Relaxed point defects in Y4N3F3 (I213)

Each is one defect in a periodic cell, named by the atoms that it adds and removes. Nearby atoms may have rearranged, and its site needn't be the most stable one. Unless it was free, the lattice is the bulk crystal's, which may come from another functional.

One N vacancy (F24N23Y32, net moment 1 μB), relaxed in r2SCAN:
79
Lattice="0 0 -10.8655 0 10.8655 0 10.8655 10.8655 -10.8655" pbc="T T T"
Y 10.859 19.002 -21.543
F 9.779 12.659 -20.365
F 9.477 17.291 -20.018
Y 10.421 10.873 -19.033
F 9.52 15.032 -18.263
F 9.883 20.025 -17.683
N 9.35 12.121 -17.559
N 6.713 14.751 -17.549
F 7.131 17.673 -17.294
Y 8.304 15.873 -16.411
Y 8.177 10.672 -16.313
Y 5.532 13.684 -16.022
Y 10.746 18.859 -15.873
N 6.992 12.147 -15.058
N 9.635 14.737 -15.065
F 8.892 17.628 -15.033
F 4.355 7.257 -14.905
F 6.463 9.059 -14.896
N 9.591 20.428 -14.776
F 4.047 11.964 -14.487
F 6.83 15.231 -14.457
Y 8.346 13.418 -13.779
Y 4.945 5.445 -13.561
Y 5.932 10.881 -13.578
Y 10.65 16.294 -13.57
Y 8.321 8.325 -13.387
F 4.026 9.832 -12.756
F 6.795 17.38 -12.664
N 9.613 12.106 -12.433
F 6.476 12.728 -12.269
F 4.353 14.459 -12.25
N 3.856 6.696 -12.113
N 6.974 9.618 -12.112
N 9.601 17.845 -12.118
F 1.876 12.285 -11.913
F 9.033 14.891 -11.945
Y 5.46 8.126 -11.061
Y 2.73 10.38 -10.904
Y 8.17 11.036 -10.859
Y 8.14 16.762 -10.876
Y 2.666 5.274 -10.84
Y 5.414 13.577 -10.366
F 7.233 14.881 -9.82
N 4.203 9.311 -9.656
F 3.599 12.248 -9.731
N 1.517 6.714 -9.559
N 6.707 6.976 -9.577
N 9.334 9.581 -9.589
F 1.041 3.569 -9.452
N 4.149 4.198 -9.303
N 6.688 12.096 -9.344
F 1.441 9.867 -9.056
Y 2.913 7.988 -8.343
Y 8.054 8.254 -8.275
Y 5.32 10.749 -8.256
Y 5.627 16.318 -8.124
Y 2.815 3.013 -8.022
Y 0.41 5.584 -7.989
Y 7.964 13.364 -7.964
F 1.514 11.936 -7.227
N 4.177 6.72 -6.981
N 6.741 9.588 -7.008
F 1.271 7.423 -6.769
N 1.564 4.215 -6.681
F 3.667 9.597 -6.582
Y 5.42 8.184 -5.912
Y 0.007 2.716 -5.646
Y 2.738 5.663 -5.419
Y 2.674 11.343 -5.344
F 1.89 9.45 -4.408
N 1.259 1.53 -4.166
N 3.9 4.18 -4.171
N 1.239 6.668 -3.875
Y 2.53 2.926 -2.884
Y 0.161 10.817 -2.739
Y 2.51 7.968 -2.557
N 1.249 4.182 -1.54
N 1.247 9.319 -1.269
Y 0.001 2.706 -0.485
